Relaxed structures: Fd-3m LiGa(110) on C2/m Al2O3(100)

3 cells of LiGa(110) on 5 of Al2O3(100), with [001] along [011]; the film is strained by +3.3% and −1.4% in the plane and −0.8% along its normal. The learned potential PET-MAD placed the film on the substrate, for up to three pairs of terminations. DFT then relaxed up to 6 Å on each side of the interface, with the rest of the substrate held and the rest of the film rigid, and the same atoms of each slab alone.

The interface (80 Al, 36 Ga, 36 Li and 120 O atoms), relaxed in r2SCAN+rVV10:
272
Lattice="2.9028 5.6097 0 -11.6114 5.6097 0 0 0 50.4" pbc="T T F"
O -1.451 1.139 7.68
O -7.258 4.311 7.705
O -4.355 4.311 7.705
O -1.452 4.311 7.705
O 1.451 4.311 7.705
O -10.16 6.749 7.68
O -7.257 6.749 7.68
O -4.354 6.749 7.68
O -1.451 6.749 7.68
O -7.258 9.92 7.705
Al -8.708 5.534 7.939
Al -5.805 5.534 7.939
Al -2.902 5.534 7.939
Al 0 5.534 7.939
Al -8.708 11.144 7.939
Al -4.354 2.719 8.519
Al -1.451 2.719 8.519
Al -10.159 8.329 8.519
Al -7.256 8.329 8.519
Al -4.354 8.329 8.519
O -2.902 2.703 9.534
O 0.001 2.703 9.534
O -8.708 8.312 9.534
O -5.805 8.312 9.534
O -2.902 8.312 9.534
O -8.708 5.559 9.758
O -5.805 5.559 9.758
O -2.902 5.559 9.758
O 0.001 5.559 9.758
O -8.708 11.168 9.758
Al -10.159 5.522 10.724
Al -7.256 5.522 10.724
Al -4.354 5.522 10.724
Al -1.451 5.522 10.724
Al 1.452 5.522 10.724
Al -2.902 2.798 11.415
Al 0.001 2.798 11.415
Al -8.708 8.408 11.415
Al -5.805 8.408 11.415
Al -2.902 8.408 11.415
O -7.256 3.965 11.508
O -4.354 3.965 11.508
O -1.451 3.965 11.508
O 1.452 3.965 11.508
O -7.256 9.575 11.508
O -1.451 1.454 11.613
O -10.159 7.064 11.613
O -7.256 7.064 11.613
O -4.353 7.064 11.613
O -1.451 7.064 11.613
O -2.903 2.636 13.361
O 0 2.636 13.361
O -8.709 8.245 13.361
O -5.806 8.245 13.361
O -2.903 8.245 13.361
O 0 0.106 13.49
Al -1.451 1.284 13.531
O -8.709 5.715 13.49
O -5.806 5.715 13.49
O -2.903 5.715 13.49
O 0 5.715 13.49
Al -10.16 6.894 13.531
Al -7.257 6.894 13.531
Al -4.354 6.894 13.531
Al -1.451 6.894 13.531
Al -5.806 4.162 14.3
Al -2.903 4.162 14.3
Al 0 4.162 14.3
Al -8.709 9.772 14.3
Al -5.806 9.772 14.3
O -7.257 4.113 15.281
O -4.354 4.113 15.281
O -1.451 4.113 15.281
O 1.451 4.113 15.281
O -7.257 9.722 15.281
O -1.451 1.406 15.39
O -10.16 7.016 15.39
O -7.257 7.016 15.39
O -4.354 7.016 15.39
O -1.451 7.016 15.39
Al 0 1.357 16.372
Al -8.709 6.966 16.372
Al -5.806 6.966 16.372
Al -2.903 6.966 16.372
Al 0 6.966 16.372
Al -7.257 4.235 17.14
Al -4.354 4.235 17.14
Al -1.451 4.235 17.14
Al 1.451 4.235 17.14
Al -7.257 9.845 17.14
O -8.709 5.413 17.182
O -5.806 5.413 17.182
O -2.903 5.413 17.182
O 0 5.413 17.182
O -8.709 11.023 17.182
O -5.806 2.883 17.31
O -2.903 2.883 17.31
O 0 2.883 17.31
O -8.709 8.493 17.31
O -5.806 8.493 17.31
O -7.257 4.061 19.063
O -4.354 4.061 19.063
O -1.451 4.061 19.063
O 1.451 4.061 19.063
O -7.257 9.671 19.063
O -1.451 1.531 19.191
Al -2.903 2.709 19.233
Al 0 2.709 19.233
O -10.16 7.141 19.191
O -7.257 7.141 19.191
O -4.354 7.141 19.191
O -1.451 7.141 19.191
Al -8.709 8.319 19.233
Al -5.806 8.319 19.233
Al -2.903 8.319 19.233
Al -10.16 5.587 20.001
Al -7.257 5.587 20.001
Al -4.354 5.587 20.001
Al -1.451 5.587 20.001
Al 1.451 5.587 20.001
O -8.709 5.538 20.983
O -5.806 5.538 20.983
O -2.903 5.538 20.983
O 0 5.538 20.983
O -8.709 11.148 20.983
O -5.806 2.831 21.092
O -2.903 2.831 21.092
O 0 2.831 21.092
O -8.709 8.441 21.092
O -5.806 8.441 21.092
Al -4.354 2.782 22.074
Al -1.451 2.782 22.074
Al -10.16 8.391 22.074
Al -7.257 8.391 22.074
Al -4.354 8.392 22.074
Al 0 0.05 22.842
Al -8.709 5.66 22.842
Al -5.806 5.66 22.842
Al -2.903 5.66 22.842
Al 0 5.66 22.842
O -1.451 1.228 22.884
O -10.16 6.838 22.884
O -7.257 6.838 22.884
O -4.354 6.838 22.884
O -1.451 6.838 22.884
O -7.257 4.308 23.012
O -4.354 4.308 23.012
O -1.451 4.308 23.012
O 1.451 4.308 23.012
O -7.257 9.918 23.012
O -2.901 2.967 24.827
O -8.714 5.499 24.8
O -5.815 5.5 24.779
O -2.912 5.485 24.754
O 0.007 5.465 24.751
O -8.697 11.079 24.775
O 0.02 2.946 24.88
O -5.827 2.976 24.882
Al -4.357 4.137 24.928
Al -1.447 4.125 24.925
O -8.7 8.553 24.942
O -5.82 8.577 24.915
Al -7.272 4.149 24.956
Al 1.462 4.121 24.954
Al -7.259 9.746 24.974
Al -2.903 1.412 25.603
Al 0.038 1.397 25.684
Al -5.819 7.023 25.725
Al -2.932 7.021 25.661
Al -8.71 7.012 25.789
O -1.454 1.356 26.58
O -1.445 6.994 26.571
O -4.358 6.999 26.679
O -4.338 4.239 26.781
O -1.468 4.216 26.773
O 1.459 4.228 26.837
O -7.283 4.258 26.84
O -10.182 6.971 26.756
O -7.241 6.966 26.753
O -7.254 9.866 26.873
Al -5.79 4.212 27.759
Al -2.9 4.206 27.8
Al -0.027 4.213 27.772
Al -8.711 4.233 27.872
Al -8.713 9.822 27.865
Al -1.517 1.359 28.372
Al -1.452 7 28.384
Al -4.283 7.005 28.545
O -2.908 2.615 28.619
O -2.862 5.784 28.6
O -0.032 5.781 28.581
Al -7.239 7.004 28.625
O -8.7 8.238 28.641
O -2.843 8.269 28.61
O -0.135 2.664 28.664
O -5.736 5.716 28.73
Al -10.195 7.077 28.662
O -5.751 8.264 28.738
O -0.081 0.163 28.78
O -8.714 5.747 28.85
Li -0.895 3.061 30.508
Li -5.253 4.863 30.577
Li -5.426 8.674 30.631
Li 2.667 5.487 30.846
Li -8.931 5.856 31.007
Ga -10.215 8.24 31.637
Li -3.958 2.056 31.687
Ga -3.834 6.962 31.721
Ga -2.618 4.689 31.803
Ga 0.048 5.111 31.806
Ga -7.727 8.893 31.82
Ga -6.545 6.651 31.864
Li -0.773 3.547 33.702
Li 2.003 4.229 33.693
Ga -7.276 5.05 33.737
Li -4.676 5.51 33.712
Ga -3.064 8.444 33.731
Ga 0.522 1.373 33.835
Ga 0.8 6.589 33.777
Li -8.472 7.367 33.817
Li -5.685 8.095 33.785
Ga -6.973 10.348 33.825
Ga -3.345 3.271 33.944
Li -1.876 6.09 33.882
Li -1.425 2.32 36.01
Ga 1.236 2.808 36.026
Li -5.298 4.193 35.991
Ga 0.027 5.108 36.004
Li 2.677 5.569 36.007
Li -9.171 6.087 36.045
Ga -6.504 6.545 36.004
Ga -3.855 6.99 36.007
Ga -7.707 8.858 36.034
Li -5.055 9.352 36.02
Ga -2.636 4.678 36.07
Li -1.203 7.437 36.071
Ga 0.515 1.393 38.224
Ga -3.356 3.262 38.224
Li -0.696 3.733 38.228
Li 1.951 4.185 38.224
Ga -7.226 5.132 38.224
Li -4.567 5.603 38.228
Li -1.92 6.055 38.224
Ga 0.742 6.525 38.224
Li -8.437 7.473 38.228
Li -5.79 7.925 38.224
Ga -3.129 8.395 38.224
Ga -6.999 10.265 38.224
Li -1.412 2.355 40.344
Li -5.282 4.225 40.344
Li 2.669 5.568 40.344
Li -9.153 6.095 40.344
Li -1.202 7.438 40.344
Li -5.072 9.308 40.344
Ga 1.245 2.817 40.432
Ga -2.625 4.687 40.432
Ga 0.009 5.103 40.437
Ga -6.496 6.557 40.432
Ga -3.862 6.972 40.437
Ga -7.732 8.842 40.437
Ga 0.457 1.309 42.51
Ga -3.413 3.179 42.51
Ga -7.284 5.049 42.51
Ga 0.798 6.62 42.511
Ga -3.073 8.489 42.511
Ga -6.943 10.359 42.511
Li 2.03 4.333 42.75
Li -1.84 6.203 42.75
Li -5.711 8.073 42.75
Li -0.784 3.596 42.764
Li -4.655 5.466 42.764
Li -8.525 7.336 42.764

The strained slab of Fd-3m LiGa(110) alone (36 Ga and 36 Li atoms), relaxed in r2SCAN+rVV10:
72
Lattice="2.9028 5.6097 0 -11.6114 5.6097 0 0 0 25.6" pbc="T T F"
Li -1.36 2.477 7.041
Li -5.232 4.345 7.041
Li 2.559 5.423 7.044
Li -9.102 6.216 7.044
Li -1.309 7.295 7.049
Li -5.181 9.164 7.044
Ga 1.254 2.869 7.431
Ga -2.617 4.738 7.431
Ga -0.056 5.031 7.43
Ga -6.487 6.607 7.429
Ga -3.925 6.901 7.428
Ga -7.796 8.77 7.43
Ga 0.46 1.339 9.43
Ga -3.41 3.21 9.431
Ga -7.28 5.08 9.43
Ga 0.738 6.558 9.429
Ga -3.133 8.428 9.43
Ga -7.003 10.298 9.43
Li -0.765 3.659 9.557
Li 1.964 4.239 9.558
Li -4.636 5.53 9.555
Li -1.906 6.108 9.559
Li -8.507 7.399 9.557
Li -5.777 7.977 9.557
Li -1.471 2.295 11.692
Ga 1.191 2.776 11.693
Li -5.34 4.166 11.692
Ga -2.679 4.646 11.694
Ga 0.006 5.12 11.694
Li 2.669 5.602 11.692
Li -9.211 6.035 11.693
Ga -6.55 6.516 11.694
Ga -3.865 6.989 11.694
Li -1.202 7.472 11.693
Ga -7.735 8.86 11.694
Li -5.072 9.342 11.691
Ga 0.485 1.381 13.881
Ga -3.386 3.251 13.881
Li -0.726 3.722 13.884
Li 1.921 4.173 13.881
Ga -7.256 5.121 13.881
Li -4.597 5.592 13.884
Li -1.95 6.043 13.881
Ga 0.712 6.513 13.881
Li -8.467 7.462 13.884
Li -5.82 7.913 13.881
Ga -3.159 8.383 13.881
Ga -7.029 10.253 13.881
Li -1.442 2.343 16.001
Li -5.313 4.213 16.001
Li 2.639 5.556 16.001
Li -9.183 6.083 16.001
Li -1.232 7.426 16.001
Li -5.102 9.296 16.001
Ga 1.215 2.806 16.089
Ga -2.655 4.676 16.089
Ga -0.022 5.091 16.094
Ga -6.526 6.546 16.089
Ga -3.892 6.961 16.094
Ga -7.762 8.831 16.094
Ga 0.427 1.298 18.167
Ga -3.443 3.168 18.167
Ga -7.314 5.037 18.167
Ga 0.768 6.608 18.167
Ga -3.103 8.478 18.167
Ga -6.973 10.348 18.167
Li -0.815 3.585 18.421
Li 2 4.322 18.407
Li -4.685 5.455 18.421
Li -1.87 6.192 18.407
Li -8.556 7.325 18.421
Li -5.741 8.062 18.407
